Relaxed structures: C2/m Ga4GeO8(001) on R-3m CuCrO2(1-102)

2 cells of Ga4GeO8(001) on 2 of CuCrO2(1-102), with [010] along [11-20]; the film is strained by −1.3% and −2.1% in the plane and +1.4% along its normal. The learned potential PET-MAD placed the film on the substrate, for up to three pairs of terminations. DFT then relaxed up to 6 Å on each side of the interface, with the rest of the substrate held and the rest of the film rigid, and the same atoms of each slab alone.

The interface (16 Cr, 16 Cu, 24 Ga, 6 Ge and 80 O atoms), relaxed in r2SCAN+rVV10:
142
Lattice="2.9692 0 0 0 11.924 0 0 0 56" pbc="T T F"
O 0.002 3.904 6.995
O 0.002 9.866 6.995
Cr 1.486 2.896 7.584
Cu 0.001 5.671 7.565
Cr 1.486 8.858 7.584
Cu 0.001 11.633 7.565
O 2.968 1.534 7.959
O 2.968 7.496 7.959
O 1.485 3.154 9.501
O 1.485 9.116 9.501
Cr 2.968 1.928 9.942
Cr 2.968 7.89 9.942
Cu 1.486 4.929 9.994
Cu 1.486 10.891 9.994
O 1.484 0.74 10.475
O 1.484 6.702 10.475
O 0 2.414 11.886
O 0 8.376 11.886
Cr 1.485 1.199 12.401
Cu 0 4.18 12.401
Cr 1.485 7.161 12.401
Cu 0 10.142 12.401
O 0 5.946 12.916
O 0 11.908 12.916
O 1.485 1.718 14.318
O 1.485 7.68 14.318
Cr 0 0.502 14.833
Cu 1.485 3.484 14.833
Cr 0 6.465 14.833
Cu 1.485 9.445 14.833
O 1.485 5.25 15.347
O 1.485 11.212 15.347
O 0 1.021 16.75
O 0 6.983 16.75
Cu 0 2.787 17.264
Cr 1.485 5.768 17.264
Cu 0 8.749 17.264
Cr 1.485 11.73 17.264
O 0 4.553 17.779
O 0 10.515 17.779
O 1.485 0.324 19.181
O 1.485 6.286 19.181
Cu 1.485 2.09 19.696
Cr 0 5.071 19.696
Cu 1.485 8.052 19.696
Cr 0 11.033 19.696
O 1.488 3.854 20.207
O 1.482 9.816 20.207
O 0.021 5.566 21.616
O 2.948 11.528 21.616
Cr 1.512 4.35 22.127
Cr 1.457 10.312 22.127
Cu 0.001 1.367 22.162
Cu 2.968 7.329 22.162
O 0.024 3.139 22.668
O 2.945 9.101 22.668
O 1.549 4.884 24.025
O 1.42 10.846 24.025
Cu 1.483 0.728 24.432
Cu 1.486 6.69 24.432
Cr 0.076 3.694 24.583
Cr 2.893 9.656 24.584
O 1.546 2.428 25.196
O 1.422 8.39 25.196
O 0.296 4.248 26.42
O 2.672 10.21 26.42
Ga 0.854 2.576 27.097
Ga 2.114 8.538 27.097
O 0.771 0.674 27.23
O 2.196 6.636 27.23
Ga 0.717 5.622 27.517
Ga 2.25 11.584 27.517
O 2.288 2.713 28.244
O 0.68 8.675 28.244
O 0.781 4.794 29.2
O 2.187 10.756 29.2
Ge 2.259 3.692 29.812
Ge 0.708 9.654 29.812
O 0.767 2.597 30.372
O 2.2 8.56 30.372
O 2.236 4.44 31.493
O 0.732 10.401 31.493
Ga 0.741 1.766 31.991
Ga 2.226 7.728 31.991
O 2.226 0.75 32.173
O 0.741 6.712 32.173
Ga 0.741 4.848 32.638
Ga 2.226 10.81 32.638
O 0.743 2.951 33.431
O 2.227 8.913 33.431
O 2.226 5.072 33.993
O 0.742 11.034 33.993
Ga 2.227 3.177 34.785
Ga 0.742 9.139 34.785
O 2.228 1.313 35.249
O 0.743 7.275 35.249
Ga 0.743 0.3 35.43
Ga 2.228 6.262 35.43
O 0.743 3.657 35.902
O 2.228 9.619 35.902
O 2.227 5.483 37.1
O 0.742 11.445 37.1
Ge 0.742 4.346 37.609
Ge 2.226 10.308 37.609
O 2.226 3.207 38.115
O 0.741 9.169 38.115
O 0.741 5.037 39.313
O 2.225 10.999 39.313
Ga 2.226 2.43 39.787
Ga 0.741 8.392 39.787
O 0.741 1.415 39.969
O 2.226 7.377 39.969
Ga 2.226 5.513 40.434
Ga 0.741 11.475 40.434
O 2.227 3.616 41.227
O 0.743 9.578 41.227
O 0.742 5.737 41.789
O 2.226 11.699 41.789
Ga 0.742 3.842 42.58
Ga 2.227 9.804 42.58
O 0.743 1.978 43.044
O 2.228 7.94 43.044
Ga 2.228 0.965 43.225
Ga 0.743 6.927 43.225
O 2.228 4.322 43.698
O 0.743 10.284 43.698
O 2.227 0.14 44.827
O 0.742 6.102 44.827
Ge 2.227 5.043 45.409
Ge 0.743 11.005 45.409
O 0.742 4.019 46.153
O 2.227 9.981 46.153
O 0.743 0.292 46.855
O 2.227 6.254 46.855
Ga 2.228 0.439 47.929
Ga 0.743 6.401 47.929
Ga 0.745 3.436 48.024
Ga 2.229 9.398 48.024
O 2.229 2.313 48.265
O 0.745 8.276 48.265
O 0.739 4.949 48.975
O 2.223 10.911 48.975

The strained slab of C2/m Ga4GeO8(001) alone (24 Ga, 6 Ge and 48 O atoms), relaxed in r2SCAN+rVV10:
78
Lattice="2.9692 0 0 0 11.924 0 0 0 35.84" pbc="T T F"
O 0.74 3.74 6.555
O 2.225 9.701 6.555
O 0.741 0.424 7.257
O 2.226 6.386 7.257
Ga 0.741 5.263 7.488
Ga 2.226 11.225 7.488
Ga 0.741 2.291 7.612
Ga 2.226 8.253 7.612
O 2.225 2.44 8.692
O 0.741 8.402 8.692
O 0.741 4.686 9.352
O 2.226 10.648 9.352
Ge 2.225 3.688 10.116
Ge 0.741 9.65 10.116
O 0.741 2.643 10.733
O 2.226 8.604 10.733
O 2.226 4.503 11.772
O 0.741 10.464 11.772
Ga 0.741 1.769 12.308
Ga 2.226 7.731 12.308
O 2.226 0.753 12.489
O 0.741 6.715 12.489
Ga 0.741 4.851 12.954
Ga 2.226 10.813 12.954
O 0.743 2.955 13.748
O 2.227 8.917 13.748
O 2.226 5.075 14.309
O 0.741 11.037 14.309
Ga 2.227 3.18 15.101
Ga 0.742 9.142 15.101
O 2.228 1.317 15.565
O 0.743 7.279 15.565
Ga 0.743 0.303 15.746
Ga 2.228 6.265 15.746
O 0.743 3.661 16.219
O 2.227 9.623 16.219
O 2.227 5.486 17.416
O 0.742 11.448 17.416
Ge 0.742 4.349 17.925
Ge 2.226 10.311 17.925
O 2.226 3.21 18.431
O 0.741 9.172 18.431
O 0.741 5.041 19.629
O 2.225 11.003 19.629
Ga 2.226 2.434 20.103
Ga 0.741 8.396 20.103
O 0.741 1.418 20.285
O 2.226 7.38 20.285
Ga 2.226 5.516 20.75
Ga 0.741 11.478 20.75
O 2.227 3.619 21.543
O 0.743 9.581 21.543
O 0.741 5.74 22.105
O 2.226 11.702 22.105
Ga 0.742 3.845 22.896
Ga 2.227 9.807 22.896
O 0.743 1.981 23.361
O 2.228 7.943 23.361
Ga 2.228 0.968 23.541
Ga 0.743 6.93 23.541
O 2.227 4.325 24.014
O 0.743 10.287 24.014
O 2.227 0.143 25.143
O 0.742 6.105 25.143
Ge 2.227 5.046 25.725
Ge 0.742 11.008 25.725
O 0.742 4.023 26.469
O 2.227 9.985 26.469
O 0.743 0.295 27.171
O 2.227 6.257 27.171
Ga 2.228 0.442 28.245
Ga 0.743 6.404 28.245
Ga 0.744 3.439 28.34
Ga 2.229 9.401 28.34
O 2.229 2.317 28.581
O 0.744 8.279 28.581
O 0.738 4.952 29.291
O 2.223 10.914 29.291
